Relaxed crystal structures

ThCo2Ga3 (P6/mmm), relaxed in r2SCAN:
{"group": "P6/mmm", "cell": {"a": 9.01, "c": 4.092}, "sites": [["Th", "1a", 0, 0, 0], ["Th", "2d", "1/3", "2/3", 0.5], ["Co", "6l", 0.1795, 0.359, 0], ["Ga", "3f", 0.5, 0, 0], ["Ga", "6k", 0.2935, 0, 0.5]]}

ThCo2Ga3 (P6/mmm), relaxed in r2SCAN:
{"group": "P6/mmm", "cell": {"a": 5.25, "c": 4.023}, "sites": [["Th", "1a", 0, 0, 0], ["Co", "2c", "1/3", "2/3", 0], ["Ga", "3g", 0.5, 0, 0.5]]}
